Relaxed surfaces of Nd5Bi4Te (I4/m)

Miller indices refer to the conventional cell with roughly a = 10.2 Å, c = 6.5 Å. A slab's termination, or an adsorbate's site, needn't be the most stable one. Unless it was free, the lattice is the bulk crystal's, which may come from another functional.

A (001) slab (16 Bi, 20 Nd and 4 Te atoms), relaxed in r2SCAN+rVV10:
40
Lattice="10.1901 0 0 0 10.1901 0 0 0 25.1906" pbc="T T F"
Bi 7.137 1.027 7.612
Bi 1.027 3.053 7.612
Bi 9.163 7.137 7.612
Bi 3.053 9.163 7.612
Te 5.095 5.095 7.698
Nd 0 0 7.916
Nd 4.066 2.01 7.926
Nd 8.18 4.066 7.926
Nd 2.01 6.124 7.926
Nd 6.124 8.18 7.926
Nd 7.116 1.026 10.944
Nd 1.026 3.074 10.944
Nd 9.164 7.116 10.944
Nd 3.074 9.164 10.944
Te 0 0 11.016
Bi 4.07 2.043 11.035
Bi 8.147 4.07 11.035
Nd 5.095 5.095 10.968
Bi 2.043 6.12 11.035
Bi 6.12 8.147 11.035
Nd 0 0 14.222
Bi 7.138 1.025 14.156
Nd 4.069 2.021 14.247
Bi 1.025 3.052 14.156
Nd 8.169 4.069 14.247
Te 5.095 5.095 14.175
Nd 2.021 6.121 14.247
Bi 9.165 7.138 14.156
Nd 6.121 8.169 14.247
Bi 3.052 9.165 14.156
Nd 7.105 1.029 17.264
Nd 1.029 3.085 17.264
Nd 5.095 5.095 17.275
Nd 9.161 7.105 17.264
Nd 3.085 9.161 17.264
Te 0 0 17.492
Bi 4.068 2.042 17.579
Bi 8.148 4.068 17.579
Bi 2.042 6.122 17.579
Bi 6.122 8.148 17.579

A (310) slab (16 Bi, 20 Nd and 4 Te atoms), relaxed in r2SCAN+rVV10:
40
Lattice="6.4471 0 0 3.2235 16.112 0 0 0 25.2352" pbc="T T F"
Bi 6.447 0.014 7.619
Bi 6.447 6.42 7.621
Bi 3.224 9.677 7.644
Te 3.224 3.225 7.716
Bi 6.447 12.889 7.66
Nd 3.224 6.482 7.949
Nd 6.447 9.665 7.929
Nd 3.224 12.889 7.947
Nd 6.447 16.078 7.939
Nd 6.447 3.222 7.969
Nd 6.447 0.017 10.96
Nd 3.224 3.226 11.006
Nd 6.447 6.449 10.952
Nd 3.224 9.65 10.968
Nd 6.447 12.885 10.968
Bi 6.447 16.103 11.037
Bi 6.447 3.226 11.062
Bi 3.224 6.441 11.06
Bi 6.447 9.675 11.054
Te 3.224 12.892 11.054
Bi 3.224 3.231 14.198
Te 6.447 6.442 14.181
Bi 3.224 9.659 14.181
Bi 6.447 12.894 14.176
Bi 3.224 16.108 14.173
Nd 6.447 16.109 14.229
Nd 6.447 3.206 14.275
Nd 3.224 6.45 14.268
Nd 6.447 9.684 14.267
Nd 3.224 12.885 14.283
Nd 0 0 17.266
Nd 3.224 3.256 17.296
Nd 6.447 6.446 17.288
Nd 3.224 9.669 17.306
Nd 6.447 12.852 17.287
Te 6.447 16.11 17.519
Bi 6.447 3.209 17.616
Bi 3.224 6.445 17.575
Bi 6.447 9.657 17.591
Bi 3.224 12.915 17.614

A (100) slab (12 Bi, 15 Nd and 3 Te atoms), relaxed in r2SCAN+rVV10 with the first 10 atoms held:
30
Lattice="6.4471 0 0 0 10.1901 0 0 0 29.7828" pbc="T T F"
Nd 0 2.016 12.862
Bi 3.224 2.047 12.855
Nd 3.224 9.161 13.849
Bi 0 9.168 13.88
Nd 0 6.124 14.912
Bi 3.224 6.117 14.881
Bi 0 3.048 15.905
Nd 3.224 3.079 15.899
Nd 0 0 16.928
Te 3.224 0 16.928
Bi 0 7.081 7.638
Nd 3.224 6.945 7.932
Bi 3.224 3.997 8.718
Nd 0 4.138 8.937
Bi 0 1.049 9.671
Nd 3.224 1.094 9.926
Nd 0 8.221 10.7
Bi 3.224 8.157 10.789
Te 0 5.128 11.873
Nd 3.224 5.099 11.861
Bi 0 7.119 17.916
Nd 3.224 7.123 17.935
Nd 0 4.032 19.008
Bi 3.224 4.059 18.986
Nd 3.224 0.951 19.83
Bi 0 1.026 20.11
Nd 0 8.133 20.821
Bi 3.224 8.256 21.123
Nd 3.224 5.308 21.788
Te 0 5.18 22.097
